Relaxed point defects in GaAl2As3 (Cc)

Each is one defect in a periodic cell, named by the atoms that it adds and removes. Nearby atoms may have rearranged, and its site needn't be the most stable one. Unless it was free, the lattice is the bulk crystal's, which may come from another functional.

One interstitial H atom (Al4As6Ga2H), relaxed in r2SCAN with the lattice free:
13
Lattice="3.4618 -6.0082 0.0957 3.5502 6.0592 -0.0334 -2.2782 -0.0871 6.456" pbc="T T T"
Al 3.604 2.963 0.064
Ga 3.51 -5.104 0.225
As 3.506 -1.006 2.256
As 3.491 2.989 2.485
As -0.053 1.052 2.563
Al 2.337 0.935 3.24
Ga 2.294 5.047 3.155
Al 2.185 -2.732 3.458
H 1.416 -1.265 4.247
As -1.167 -1.168 5.662
As 2.526 0.931 5.7
As 2.495 -3.295 5.84
Al 1.281 -1.169 6.05
